Relaxed point defects in TmHI2 (P63/mmc)

Each is one defect in a periodic cell, named by the atoms that it adds and removes. Nearby atoms may have rearranged, and its site needn't be the most stable one. Unless it was free, the lattice is the bulk crystal's, which may come from another functional.

One I vacancy (H14I27Tm14, charge +1), relaxed in r2SCAN+rVV10:
55
Lattice="7.8409 6.7904 0 -1.9602 10.1857 0 0 0 15.3799" pbc="T T T"
I 0.001 4.529 1.761
I 3.923 4.529 1.754
I 1.959 7.925 1.757
I 5.878 7.923 1.76
I 0.004 11.321 1.761
I 3.921 11.317 1.753
I 5.884 14.712 1.756
H -0.001 2.265 3.847
H 5.88 5.66 3.85
Tm 5.871 10.193 3.85
H 1.957 12.45 3.849
H 5.881 12.45 3.849
Tm 3.911 13.587 3.848
Tm 1.953 3.404 3.851
H 1.959 5.66 3.852
Tm -0.008 6.796 3.853
Tm 3.912 6.798 3.853
Tm 7.832 6.798 3.851
H 0 9.056 3.853
H 3.92 9.052 3.851
Tm 1.951 10.194 3.852
I 0.002 4.519 5.948
I 3.928 4.53 5.943
I 1.962 7.925 5.948
I 5.888 7.929 5.949
I 0 11.324 5.949
I 3.92 11.319 5.94
I 5.883 14.708 5.941
I 1.932 5.6 9.443
I -0.035 9.105 9.45
I 5.914 5.694 9.46
I 3.983 9.042 9.452
I 5.898 12.394 9.457
I 1.913 12.457 9.458
H 0.007 4.259 11.392
H 6.116 8.054 11.383
H -0.242 11.453 11.379
H 3.934 4.528 11.545
Tm 0.01 6.804 11.501
Tm 3.91 6.762 11.503
H 1.962 7.915 11.496
Tm 1.997 10.167 11.498
H 3.92 11.316 11.545
Tm 3.934 13.571 11.531
H 5.885 14.697 11.545
Tm 2.02 3.417 11.62
Tm 5.84 10.212 11.627
Tm 5.882 16.91 11.623
I 1.937 5.674 13.608
I 5.856 5.66 13.622
I 3.917 9.016 13.605
I 0.036 9.062 13.605
I 1.967 12.419 13.615
I 5.899 12.469 13.624
I 0 2.259 13.694

One I vacancy (H14I27Tm14, charge -1), relaxed in r2SCAN+rVV10:
55
Lattice="7.8409 6.7904 0 -1.9602 10.1857 0 0 0 15.3799" pbc="T T T"
I 0.001 4.535 1.772
I 3.922 4.53 1.764
I 1.96 7.925 1.765
I 5.875 7.921 1.774
I 0.007 11.315 1.774
I 3.921 11.315 1.76
I 5.885 14.713 1.764
H -0.001 2.264 3.848
Tm 3.913 13.586 3.848
Tm 1.951 3.403 3.854
H 1.961 5.659 3.856
H 5.881 5.657 3.853
Tm -0.007 6.796 3.856
Tm 3.912 6.8 3.856
Tm 7.832 6.798 3.854
H 0.001 9.053 3.856
H 3.921 9.054 3.854
Tm 1.951 10.193 3.854
Tm 5.872 10.193 3.853
H 1.96 12.45 3.852
H 5.88 12.448 3.853
I 0.001 4.52 5.945
I 3.927 4.53 5.935
I 1.961 7.925 5.943
I 5.886 7.928 5.944
I -0.001 11.323 5.944
I 3.92 11.318 5.936
I 5.885 14.709 5.935
I 1.918 5.612 9.438
I 5.93 5.704 9.418
I 3.99 9.029 9.438
I -0.019 9.109 9.431
I 5.91 12.372 9.417
I 1.879 12.462 9.416
Tm 0.018 0.153 11.548
Tm 1.819 3.303 11.55
H -0.002 4.483 11.519
H 3.99 4.559 11.507
Tm -0.017 6.795 11.518
Tm 3.934 6.751 11.521
H 1.96 7.922 11.497
H 5.923 7.927 11.517
Tm 6.035 10.084 11.531
Tm 1.992 10.203 11.512
H -0.025 11.338 11.522
H 3.839 11.366 11.495
Tm 3.932 13.569 11.498
H 5.887 14.637 11.5
I 1.946 5.657 13.598
I 5.894 5.659 13.609
I 3.93 9.045 13.594
I 0.013 9.057 13.601
I 5.882 12.432 13.607
I 1.953 12.462 13.61
I -0.002 2.26 13.796

One H vacancy (H13I28Tm14, charge -1), relaxed in r2SCAN+rVV10:
55
Lattice="7.8409 6.7904 0 -1.9602 10.1857 0 0 0 15.3799" pbc="T T T"
I 3.918 4.535 1.744
I 1.957 7.927 1.746
I 3.92 11.314 1.73
I 5.877 14.72 1.728
I -0.001 4.519 1.778
I 5.887 7.938 1.766
I -0.015 11.331 1.787
Tm 1.963 3.406 3.847
H 5.87 5.638 3.846
H 1.975 5.688 3.846
Tm -0.025 6.807 3.844
Tm 3.918 6.793 3.845
Tm 7.827 6.786 3.845
H 0.007 9.025 3.847
H 3.896 9.044 3.845
Tm 1.962 10.205 3.845
Tm 5.87 10.191 3.843
H 1.998 12.439 3.846
H 5.857 12.482 3.847
Tm 3.926 13.588 3.845
I -0.002 4.52 5.911
I 3.92 4.535 5.947
I 1.957 7.925 5.944
I 5.887 7.94 5.923
I -0.014 11.331 5.904
I 3.922 11.312 5.96
I 5.879 14.719 5.961
I 0.002 2.26 9.446
I 5.884 5.655 9.449
I 0.001 9.055 9.448
I 3.926 9.051 9.45
I 1.958 12.445 9.449
I 5.884 12.445 9.45
I 1.959 5.656 9.452
Tm 1.966 3.386 11.536
H 0.005 4.53 11.534
H 3.918 4.528 11.535
Tm 0.004 6.789 11.536
Tm 3.932 6.785 11.535
H 1.962 7.92 11.535
H 5.884 7.924 11.535
Tm -1.953 10.181 11.536
Tm 1.97 10.179 11.536
Tm 5.892 10.179 11.536
H 0 11.316 11.534
H 3.923 11.316 11.534
Tm 3.928 13.574 11.535
H 5.881 14.715 11.535
I 0.003 2.259 13.627
I 1.961 5.656 13.62
I 5.885 5.655 13.622
I 3.927 9.05 13.622
I 0.003 9.056 13.625
I 1.961 12.444 13.623
I 5.884 12.444 13.622

One Tm vacancy (H14I28Tm13, charge -3), relaxed in r2SCAN+rVV10:
55
Lattice="7.8409 6.7904 0 -1.9602 10.1857 0 0 0 15.3799" pbc="T T T"
I 3.867 4.502 1.686
I -0.002 4.59 1.689
I 2.011 7.903 1.691
I 5.898 7.927 1.773
I -0.003 11.31 1.764
I 3.922 11.321 1.758
I 5.868 14.725 1.766
H 0 2.605 3.844
Tm 1.908 3.376 3.843
H 5.579 5.489 3.842
H 1.959 5.662 3.844
Tm 3.966 6.773 3.843
Tm -0.011 6.852 3.844
H 0.289 8.89 3.843
H 3.911 9.045 3.843
Tm 1.915 10.167 3.843
Tm 5.92 10.168 3.843
H 5.897 12.444 3.843
H 1.959 12.465 3.844
Tm 3.91 13.632 3.843
I 5.9 7.927 5.913
I -0.002 11.311 5.922
I 3.923 11.321 5.928
I 5.868 14.727 5.919
I 3.869 4.502 6
I 0 4.59 5.998
I 2.012 7.904 5.995
I 0.001 2.26 9.446
I 5.883 5.655 9.446
I 0.002 9.052 9.446
I 3.927 9.05 9.449
I 1.958 12.443 9.448
I 5.881 12.451 9.449
I 1.962 5.657 9.456
Tm 1.969 3.384 11.534
H 0 4.527 11.535
H 3.922 4.527 11.535
Tm 0.005 6.788 11.534
Tm 3.934 6.785 11.535
H 1.962 7.924 11.534
H 5.884 7.921 11.535
Tm -1.951 10.179 11.534
Tm 1.971 10.177 11.534
Tm 5.891 10.181 11.534
H 0 11.317 11.534
H 3.922 11.318 11.535
Tm 3.927 13.574 11.534
H 5.882 14.715 11.535
I 0.003 2.26 13.622
I 1.962 5.657 13.613
I 5.883 5.655 13.623
I 0.003 9.052 13.622
I 3.928 9.05 13.619
I 1.959 12.443 13.62
I 5.881 12.451 13.619

One Tm vacancy (H14I28Tm13, charge -2, atomic moments summing to 0.7 μB), loosely relaxed in r2SCAN+rVV10:
55
Lattice="7.8409 6.7904 0 -1.9602 10.1857 0 0 0 15.3799" pbc="T T T"
I 3.882 4.525 1.713
I 2.006 7.906 1.72
I -0.009 4.562 1.756
I 5.91 7.919 1.802
I -0.03 11.311 1.794
I 3.905 11.327 1.775
I 5.876 14.741 1.775
H -0.002 2.54 3.844
Tm 1.985 3.372 3.843
H 5.614 5.516 3.842
H 1.963 5.652 3.844
Tm -0.02 6.843 3.843
Tm 3.962 6.786 3.843
H 0.278 8.902 3.844
H 3.902 9.067 3.844
Tm 1.904 10.175 3.844
Tm 5.865 10.158 3.843
H 5.873 12.44 3.845
H 1.993 12.471 3.844
Tm 3.935 13.637 3.843
I -0.008 4.562 5.93
I 5.913 7.92 5.883
I -0.029 11.311 5.894
I 3.908 11.327 5.912
I 5.877 14.739 5.91
I 3.883 4.525 5.973
I 2.007 7.905 5.966
I 0.003 2.256 9.441
I 5.884 5.657 9.442
I 0 9.055 9.443
I 3.929 9.051 9.447
I 1.958 12.444 9.446
I 5.881 12.446 9.448
I 1.96 5.655 9.453
Tm 1.965 3.382 11.536
H 0.003 4.531 11.533
H 3.917 4.527 11.533
Tm 0.002 6.792 11.534
Tm 3.935 6.786 11.534
H 1.963 7.919 11.534
H 5.884 7.92 11.533
Tm -1.953 10.179 11.535
Tm 1.969 10.176 11.534
Tm 5.894 10.177 11.535
H 0 11.315 11.533
H 3.924 11.318 11.534
Tm 3.926 13.577 11.534
H 5.881 14.715 11.534
I 0.002 2.256 13.629
I 1.96 5.657 13.617
I 5.883 5.656 13.627
I 0.001 9.055 13.626
I 3.928 9.051 13.622
I 1.96 12.443 13.623
I 5.881 12.447 13.62

One interstitial I atom (H14I29Tm14, charge +1), relaxed in r2SCAN+rVV10:
57
Lattice="7.8409 6.7904 0 -1.9602 10.1857 0 0 0 15.3799" pbc="T T T"
I 4.004 4.537 1.62
I 0.035 4.564 1.615
I 2.017 7.877 1.593
I 5.91 7.932 1.611
I 0.07 11.322 1.604
I 4.036 11.347 1.6
I 5.919 14.712 1.625
Tm 2.014 3.488 3.604
Tm 2.168 10.113 3.554
Tm 5.873 16.961 3.612
H 0.05 2.285 3.661
H 5.918 5.643 3.696
H 2.029 5.682 3.685
Tm 0.039 6.834 3.702
Tm 3.964 6.777 3.695
H 0.08 9.04 3.652
H 4.015 9.035 3.657
Tm 5.956 10.205 3.698
H 2.075 12.442 3.653
H 5.938 12.477 3.715
Tm 3.981 13.59 3.732
I 0.214 11.273 5.388
I 0.068 4.594 5.74
I 5.891 7.906 5.727
I 3.956 4.5 5.809
I 2.035 7.947 5.78
I 3.998 11.307 5.794
I 5.956 14.783 5.815
I 0.959 1.711 7.723
I 1.839 5.616 9.635
I 5.802 5.714 9.637
I -0.116 9.018 9.705
I 3.793 9.091 9.652
I 5.758 12.45 9.672
I 1.902 12.491 9.722
I -0.264 2.334 10.056
H 3.836 4.571 11.748
Tm -0.087 6.777 11.745
Tm 3.816 6.809 11.715
H 1.858 7.918 11.733
Tm 1.838 10.19 11.75
Tm 1.919 3.438 11.837
H -0.128 4.567 11.8
Tm 7.742 6.727 11.842
H 5.721 7.956 11.794
H -0.096 11.324 11.783
H 3.778 11.363 11.792
Tm 3.829 13.623 11.752
H 5.766 14.719 11.766
Tm 5.626 10.284 11.895
I -0.114 2.283 13.846
I 1.875 5.692 13.821
I 5.753 5.676 13.825
I -0.084 9.043 13.833
I 3.757 9.049 13.848
I 1.885 12.465 13.835
I 5.775 12.523 13.853

One interstitial H atom (H15I28Tm14, charge +1), loosely relaxed in r2SCAN+rVV10:
57
Lattice="7.8409 6.7904 0 -1.9602 10.1857 0 0 0 15.3799" pbc="T T T"
H -0.058 1.041 1.612
I 5.918 7.959 1.624
I -0.074 11.308 1.651
I -0.006 4.525 1.762
I 3.918 4.52 1.774
I 1.99 7.904 1.775
I 3.864 11.299 1.762
I 5.877 14.717 1.781
H -0.014 2.182 3.793
H 5.879 5.669 3.838
H -0.004 9.049 3.84
H 3.96 9.005 3.827
H 1.9 12.399 3.812
H 5.859 12.419 3.845
Tm 1.94 3.395 3.862
H 1.958 5.633 3.859
Tm -0.013 6.765 3.864
Tm 3.897 6.75 3.901
Tm 1.955 10.147 3.889
Tm 5.868 10.194 3.865
Tm 3.898 13.559 3.852
Tm 5.867 16.907 3.955
I -0.001 4.495 5.937
I 3.92 4.488 5.939
I 1.957 7.895 5.949
I 5.87 7.909 5.949
I -0.005 11.298 5.942
I 3.91 11.293 5.931
I 5.871 14.661 5.959
I 0.01 2.253 9.435
I 1.967 5.645 9.443
I 5.89 5.647 9.438
I 0.003 9.045 9.436
I 3.931 9.05 9.44
I 1.968 12.439 9.438
I 5.889 12.433 9.437
Tm 1.98 3.377 11.524
H 0.015 4.519 11.533
H 3.93 4.518 11.533
Tm 0.013 6.774 11.527
Tm 3.942 6.775 11.527
H 1.972 7.911 11.533
H 5.892 7.914 11.534
Tm -1.943 10.17 11.524
Tm 1.972 10.171 11.525
Tm 5.902 10.17 11.524
H 0.011 11.307 11.533
H 3.932 11.306 11.533
Tm 3.942 13.563 11.524
H 5.891 14.705 11.531
I 0.013 2.261 13.616
I 1.966 5.649 13.618
I 5.891 5.641 13.621
I 0.004 9.039 13.622
I 3.926 9.052 13.617
I 1.971 12.444 13.619
I 5.885 12.433 13.624

One interstitial H atom (H15I28Tm14, charge -1), loosely relaxed in r2SCAN+rVV10:
57
Lattice="7.8409 6.7904 0 -1.9602 10.1857 0 0 0 15.3799" pbc="T T T"
I -0.003 11.308 1.306
I 0.003 4.507 1.775
I 3.881 4.503 1.761
I 1.955 7.945 1.768
I 5.901 7.9 1.763
I 3.898 11.325 1.786
I 5.885 14.714 1.777
H 0.016 2.243 3.845
Tm 1.943 3.189 3.846
H 5.799 5.609 3.846
H 1.946 5.733 3.845
Tm 0.01 6.768 3.845
Tm 3.907 6.786 3.845
H 3.992 9.007 3.845
H -0.01 9.079 3.845
Tm 5.839 10.173 3.844
Tm -1.787 10.294 3.845
Tm 1.751 10.304 3.844
H -0.018 11.328 3.845
H 1.92 12.443 3.845
H 5.87 12.445 3.846
Tm 3.904 13.625 3.844
I 0.003 4.508 5.915
I 3.883 4.502 5.928
I 1.955 7.945 5.922
I 5.903 7.903 5.925
I 3.902 11.326 5.902
I 5.885 14.715 5.913
I -0.003 11.312 6.382
I 1.961 5.653 9.45
I 5.884 5.654 9.442
I 3.923 9.055 9.443
I 5.88 12.445 9.442
I -0.026 2.277 9.48
I -0.003 9.023 9.482
I 1.99 12.462 9.482
Tm 1.97 3.384 11.535
H 0.003 4.536 11.533
H 3.923 4.542 11.533
Tm 0.009 6.775 11.534
Tm 3.936 6.784 11.534
H 1.979 7.911 11.534
H 5.87 7.915 11.533
Tm -1.953 10.178 11.535
Tm 1.973 10.176 11.534
Tm 5.885 10.181 11.535
H 0.003 11.314 11.533
H 3.935 11.312 11.534
Tm 3.94 13.578 11.535
H 5.876 14.707 11.533
I -0.026 2.275 13.589
I 1.961 5.654 13.619
I 5.884 5.656 13.627
I -0.001 9.022 13.586
I 3.924 9.054 13.625
I 5.882 12.446 13.628
I 1.99 12.462 13.586

One interstitial Tm atom (H14I28Tm15, charge +3), relaxed in r2SCAN+rVV10:
57
Lattice="7.8409 6.7904 0 -1.9602 10.1857 0 0 0 15.3799" pbc="T T T"
I 5.811 7.967 1.739
I 0.067 11.359 1.739
I 5.876 14.633 1.735
I 0.009 4.546 1.818
I 3.901 4.535 1.823
I 1.965 7.915 1.82
I 3.918 11.322 1.814
H 0.001 2.23 3.843
H 5.905 5.677 3.846
H -0.034 9.068 3.843
Tm 1.941 3.44 3.948
H 1.958 5.661 3.931
Tm 0.03 6.786 3.945
Tm 3.884 6.773 3.947
H 3.964 9.036 3.874
Tm 1.996 10.156 3.93
Tm 5.887 10.248 3.93
H 1.919 12.424 3.873
H 5.877 12.497 3.876
Tm 3.86 13.569 3.934
Tm 7.832 6.795 3.976
I -0.005 4.533 6.009
I 3.918 4.531 6.008
I 1.957 7.93 6.009
I 5.879 7.938 5.977
I 0.006 11.318 5.975
I 3.919 11.321 5.992
I 5.872 14.711 5.978
I 0.003 2.269 9.398
I 1.959 5.661 9.384
I 5.869 5.664 9.401
I -0.001 9.043 9.399
I 3.919 9.05 9.368
I 5.882 12.448 9.368
I 1.958 12.451 9.367
Tm 2.016 3.411 11.441
Tm -0.009 6.733 11.446
Tm 3.88 6.825 11.448
Tm -1.957 10.185 11.399
Tm 1.993 10.209 11.429
Tm 5.845 10.194 11.431
H 3.918 11.321 11.446
Tm 3.935 13.541 11.429
H -0.002 4.483 11.501
H 3.958 4.556 11.503
H 1.912 7.946 11.502
H 5.91 7.912 11.533
H -0.029 11.304 11.53
H 5.875 14.749 11.531
I -0.001 2.347 13.64
I 5.81 5.621 13.637
I 1.959 5.656 13.563
I 0.067 9.014 13.636
I 3.911 9.066 13.558
I 1.974 12.446 13.554
I 5.869 12.435 13.557
Tm -0.001 0.002 15.378

One interstitial Tm atom (H14I28Tm15, charge +2, atomic moments summing to 0.7 μB), relaxed in r2SCAN+rVV10:
57
Lattice="7.8409 6.7904 0 -1.9602 10.1857 0 0 0 15.3799" pbc="T T T"
I 5.766 7.993 1.714
I 0.107 11.383 1.721
I 5.872 14.586 1.714
I 0.006 4.539 1.804
I 3.901 4.538 1.805
I 1.954 7.915 1.801
I 3.92 11.325 1.807
H -0.004 2.253 3.823
H 5.885 5.67 3.826
H -0.018 9.06 3.825
Tm 1.939 3.433 3.926
H 1.954 5.663 3.916
Tm 0.019 6.792 3.921
Tm 3.89 6.78 3.922
Tm 7.829 6.802 3.854
H 3.951 9.037 3.872
Tm 1.981 10.163 3.909
Tm 5.883 10.234 3.915
H 1.924 12.433 3.875
H 5.879 12.491 3.878
Tm 3.867 13.58 3.916
I 5.888 7.926 5.942
I -0.012 11.311 5.939
I 5.869 14.734 5.94
I -0.007 4.534 5.997
I 3.916 4.532 5.996
I 1.955 7.93 5.994
I 3.915 11.324 5.983
I 0.007 2.249 9.435
I 1.96 5.657 9.394
I 5.889 5.669 9.437
I -0.012 9.053 9.434
I 3.923 9.052 9.382
I 1.962 12.448 9.38
I 5.881 12.447 9.38
Tm 2.01 3.4 11.46
H -0.001 4.49 11.498
H 3.952 4.548 11.5
Tm -0.008 6.747 11.462
Tm 3.896 6.818 11.466
H 1.925 7.943 11.505
Tm -1.953 10.179 11.521
Tm 1.986 10.201 11.454
Tm 5.859 10.189 11.456
H 3.922 11.316 11.46
Tm 3.935 13.548 11.451
H 5.894 7.921 11.551
H -0.009 11.311 11.552
H 5.879 14.728 11.551
I 1.957 5.655 13.569
I 3.923 9.066 13.574
I 1.974 12.441 13.573
I 5.868 12.442 13.573
I 0.006 2.395 13.663
I 5.77 5.601 13.655
I 0.109 8.988 13.661
Tm 7.839 6.793 15.378

I in place of one Tm atom (H14I29Tm13, charge +2), relaxed in r2SCAN+rVV10:
56
Lattice="7.8409 6.7904 0 -1.9602 10.1857 0 0 0 15.3799" pbc="T T T"
I 5.856 14.502 1.585
I 0.025 4.522 1.676
I 3.941 11.244 1.691
I 3.994 4.576 1.84
I 5.828 7.894 1.797
I 1.846 7.97 1.792
I 0.027 11.316 1.774
H 0.013 2.559 3.845
Tm 1.914 3.416 3.844
H 1.896 5.664 3.844
H 6.185 5.735 3.836
Tm -0.032 6.603 3.839
Tm 3.74 6.905 3.849
H -0.156 9.076 3.834
H 3.875 9.077 3.848
Tm 5.936 10.164 3.85
Tm 2.039 10.26 3.847
H 2.027 12.405 3.84
H 5.886 12.37 3.84
Tm 3.909 13.354 3.837
I 5.89 16.565 3.819
I 3.998 4.574 5.841
I 5.828 7.893 5.9
I 1.84 7.972 5.897
I 0.029 11.323 5.906
I 0.025 4.53 6.01
I 3.941 11.258 5.997
I 5.854 14.526 6.069
I -0.013 2.278 9.445
I 1.948 5.666 9.446
I 5.863 5.673 9.445
I -0.005 9.064 9.445
I 3.913 9.064 9.445
I 1.944 12.46 9.434
I 5.865 12.474 9.432
Tm -0.002 0.013 11.532
Tm 1.959 3.399 11.534
H 3.913 4.527 11.534
H -0.039 4.554 11.538
Tm -0.006 6.81 11.533
Tm 3.909 6.796 11.532
H 1.951 7.944 11.529
H 5.871 7.943 11.531
Tm 1.944 10.201 11.532
Tm 5.873 10.179 11.532
H -0.015 11.336 11.534
H 3.925 11.353 11.533
Tm 3.921 13.608 11.532
H 5.867 14.733 11.533
I -0.012 2.276 13.622
I 1.951 5.666 13.622
I 5.864 5.674 13.62
I -0.003 9.064 13.618
I 3.911 9.064 13.617
I 1.947 12.457 13.635
I 5.87 12.479 13.639

I in place of one Tm atom (H14I29Tm13, charge -2), loosely relaxed in r2SCAN+rVV10:
56
Lattice="7.8409 6.7904 0 -1.9602 10.1857 0 0 0 15.3799" pbc="T T T"
I 5.912 14.317 1.213
I 5.713 8.142 1.625
I 0.087 4.593 1.737
I 1.884 8.033 1.729
I 0.07 11.464 1.686
I 3.894 11.363 1.804
I 4.034 4.696 1.859
H 0.019 2.573 3.842
Tm 1.943 3.443 3.842
H 1.917 5.828 3.842
H 5.908 6.023 3.834
Tm -0.07 6.878 3.843
Tm 3.779 7.064 3.842
H 0.011 9.047 3.844
H 3.819 9.172 3.843
Tm 5.955 10.206 3.842
Tm 1.875 10.324 3.843
H 1.994 12.537 3.842
H 5.937 12.525 3.842
Tm 4.066 13.581 3.842
I 5.664 16.343 3.841
I 4.036 4.696 5.826
I 0.088 4.594 5.946
I 3.896 11.364 5.881
I 1.887 8.034 5.957
I 0.07 11.464 5.998
I 5.715 8.142 6.056
I 5.914 14.321 6.472
I -0.003 2.184 9.446
I 1.951 5.592 9.43
I 1.96 12.393 9.444
I 5.869 5.595 9.459
I -0.004 8.991 9.465
I 3.894 8.984 9.458
I 5.878 12.321 9.508
Tm 1.962 3.326 11.531
H 0.031 4.447 11.532
H 3.9 4.463 11.532
Tm 0.004 6.707 11.532
Tm 3.914 6.71 11.532
H 1.954 7.844 11.533
H 5.866 7.845 11.532
Tm 1.956 10.117 11.532
Tm 5.882 10.087 11.533
H 3.884 11.24 11.533
H -0.002 11.273 11.533
Tm 3.926 13.5 11.532
H 5.879 14.638 11.531
Tm 5.882 16.898 11.532
I -0.002 2.185 13.617
I 1.951 5.591 13.635
I 5.87 5.595 13.606
I -0.003 8.991 13.6
I 3.896 8.984 13.607
I 5.878 12.323 13.554
I 1.959 12.394 13.618

I in place of one Tm atom (H14I29Tm13, charge -4), loosely relaxed in r2SCAN+rVV10:
56
Lattice="7.8409 6.7904 0 -1.9602 10.1857 0 0 0 15.3799" pbc="T T T"
I 5.826 14.507 0.922
I 3.862 4.627 1.634
I 1.97 8.041 1.577
I 5.804 8.082 1.72
I 0.069 11.468 1.7
I -0.002 4.711 1.76
I 3.961 11.491 1.802
H 0.014 2.645 3.84
Tm 1.924 3.499 3.837
H 5.248 5.65 3.82
H 1.964 5.844 3.833
Tm 3.791 6.958 3.836
Tm -0.042 7.127 3.822
H 0.663 8.979 3.818
H 3.876 9.182 3.836
Tm 5.933 10.249 3.837
Tm 2.025 10.392 3.836
H 1.906 12.644 3.835
H 5.891 12.902 3.834
Tm 3.956 13.949 3.824
I 5.897 16.147 3.878
I 0.001 4.721 5.905
I 3.961 11.499 5.861
I 3.873 4.638 6.026
I 5.79 8.098 5.97
I 0.083 11.485 5.99
I 1.953 8.049 6.084
I 5.827 14.486 6.806
I 0.004 2.134 9.44
I 1.937 5.544 9.444
I 1.964 12.339 9.443
I 5.834 5.56 9.505
I 3.914 8.942 9.454
I 0.014 8.957 9.502
I 5.877 12.269 9.523
Tm 1.968 3.272 11.535
H 0.028 4.381 11.537
H 3.875 4.4 11.536
Tm -0.007 6.658 11.535
Tm 3.904 6.671 11.536
H 1.968 7.802 11.536
H 5.873 7.813 11.537
Tm 5.892 10.035 11.54
Tm 1.97 10.072 11.536
H -0.003 11.238 11.534
H 3.897 11.192 11.538
Tm 3.926 13.448 11.538
H 5.87 14.589 11.537
Tm 5.875 16.85 11.536
I 0.005 2.134 13.631
I 1.938 5.544 13.624
I 5.836 5.559 13.572
I 3.916 8.942 13.619
I 0.013 8.956 13.572
I 1.962 12.337 13.627
I 5.876 12.276 13.557

I in place of one Tm atom (H14I29Tm13, charge +1, atomic moments summing to 0.7 μB), relaxed in r2SCAN+rVV10:
56
Lattice="7.8409 6.7904 0 -1.9602 10.1857 0 0 0 15.3799" pbc="T T T"
I 5.846 14.35 1.492
I 0.037 4.482 1.687
I 3.924 11.201 1.712
I 3.984 4.583 1.845
I 5.813 7.9 1.804
I 1.853 7.962 1.799
I 0.038 11.323 1.78
I 5.878 16.57 3.706
H 1.897 5.668 3.849
Tm -0.042 6.611 3.807
H -0.14 9.11 3.828
H 2.031 12.418 3.839
H 5.888 12.356 3.823
Tm 3.926 13.368 3.803
H 0.014 2.547 3.876
Tm 1.919 3.413 3.875
H 6.16 5.804 3.879
Tm 3.751 6.919 3.887
H 3.862 9.082 3.872
Tm 5.936 10.149 3.888
Tm 2.009 10.268 3.886
I 4.013 4.588 5.838
I 1.818 7.977 5.908
I 0.023 4.551 6.014
I 5.765 7.948 5.98
I 3.948 11.294 5.988
I 0.078 11.39 5.971
I 5.856 14.559 5.996
I -0.013 2.275 9.443
I 1.955 5.667 9.434
I 5.869 5.668 9.442
I -0.005 9.063 9.445
I 3.905 9.063 9.442
I 1.951 12.468 9.441
I 5.871 12.463 9.435
Tm -0.001 0.006 11.529
Tm 1.958 3.403 11.532
H -0.01 4.538 11.528
H 3.914 4.537 11.533
Tm 0.003 6.794 11.527
Tm 3.912 6.794 11.529
H 1.947 7.94 11.531
H 5.868 7.936 11.527
Tm 1.959 10.199 11.532
Tm 5.876 10.183 11.521
H -0.008 11.334 11.534
H 3.909 11.333 11.531
Tm 3.919 13.59 11.528
H 5.873 14.728 11.532
I -0.015 2.272 13.62
I 1.952 5.668 13.628
I 5.867 5.669 13.616
I -0.003 9.06 13.616
I 3.913 9.057 13.623
I 5.871 12.445 13.603
I 1.95 12.464 13.636

I in place of one Tm atom (H14I29Tm13, charge -1, atomic moments summing to 0.7 μB), loosely relaxed in r2SCAN+rVV10:
56
Lattice="7.8409 6.7904 0 -1.9602 10.1857 0 0 0 15.3799" pbc="T T T"
I 5.885 14.468 1.318
I 0.045 4.633 1.719
I 1.872 8.039 1.733
I 5.737 8.117 1.658
I 0.063 11.47 1.707
I 3.912 11.383 1.776
I 4.016 4.685 1.859
H 0.01 2.597 3.834
Tm 1.92 3.461 3.838
H 1.897 5.82 3.842
H 5.935 5.957 3.755
Tm 3.767 7.056 3.828
H 0.02 9.041 3.839
H 3.828 9.175 3.835
Tm 5.947 10.221 3.831
Tm 1.902 10.332 3.835
H 2.021 12.537 3.848
H 5.915 12.541 3.845
I 5.703 16.308 3.844
Tm -0.054 6.848 3.869
Tm 4.003 13.538 3.869
I 4.01 4.689 5.829
I 3.909 11.346 5.915
I 0.056 4.598 5.967
I 1.897 8.04 5.951
I 5.774 8.076 5.973
I 0.045 11.45 5.955
I 5.897 14.387 6.432
I 1.951 5.586 9.436
I 1.962 12.388 9.441
I -0.006 2.184 9.451
I 5.87 5.588 9.462
I 0.007 8.986 9.466
I 3.909 8.98 9.452
I 5.878 12.33 9.492
Tm 1.966 3.318 11.533
H 0.02 4.447 11.539
H 3.908 4.454 11.533
Tm 0.005 6.706 11.535
Tm 3.915 6.709 11.531
H 1.955 7.843 11.532
H 5.872 7.85 11.534
Tm 1.966 10.117 11.532
Tm 5.884 10.095 11.54
H 3.899 11.24 11.537
H 0 11.262 11.533
Tm 3.926 13.497 11.534
H 5.879 14.636 11.535
Tm 5.887 16.895 11.533
I -0.003 2.184 13.619
I 1.955 5.586 13.631
I 5.867 5.59 13.604
I 0.007 8.988 13.603
I 3.904 8.98 13.612
I 5.877 12.347 13.598
I 1.963 12.388 13.621

I in place of one Tm atom (H14I29Tm13, charge -3, atomic moments summing to 0.8 μB), loosely relaxed in r2SCAN+rVV10:
56
Lattice="7.8409 6.7904 0 -1.9602 10.1857 0 0 0 15.3799" pbc="T T T"
I 5.845 14.434 1.056
I 3.898 4.654 1.717
I 1.918 8.054 1.701
I 5.774 8.101 1.687
I 0.099 11.505 1.671
I 0.013 4.679 1.755
I 3.935 11.441 1.818
H 0.013 2.616 3.843
Tm 1.916 3.492 3.842
H 5.502 5.703 3.84
H 1.939 5.831 3.842
Tm -0.104 7.022 3.842
Tm 3.838 6.955 3.842
H 0.32 9.069 3.844
H 3.872 9.162 3.842
Tm 5.936 10.232 3.842
Tm 1.963 10.375 3.842
H 1.959 12.619 3.842
H 5.883 12.776 3.841
Tm 3.997 13.848 3.841
I 5.882 16.295 3.842
I 0.016 4.679 5.929
I 3.936 11.442 5.864
I 3.9 4.654 5.965
I 1.921 8.054 5.984
I 5.774 8.101 5.997
I 0.1 11.505 6.014
I 5.847 14.432 6.627
I 0.006 2.147 9.442
I 1.946 5.561 9.437
I 1.969 12.357 9.444
I 5.859 5.567 9.481
I 3.908 8.95 9.451
I 0.009 8.961 9.479
I 5.88 12.288 9.51
Tm 1.971 3.287 11.532
H 0.034 4.402 11.532
H 3.889 4.422 11.532
Tm 0.001 6.672 11.531
Tm 3.916 6.678 11.532
H 1.967 7.811 11.532
H 5.874 7.822 11.532
Tm 1.967 10.083 11.532
Tm 5.891 10.052 11.532
H 0.001 11.243 11.531
H 3.896 11.201 11.532
Tm 3.929 13.462 11.533
H 5.878 14.601 11.533
Tm 5.885 16.862 11.532
I 0.007 2.147 13.621
I 1.947 5.56 13.628
I 5.857 5.568 13.584
I 3.91 8.949 13.614
I 0.01 8.961 13.585
I 5.88 12.288 13.553
I 1.968 12.356 13.619
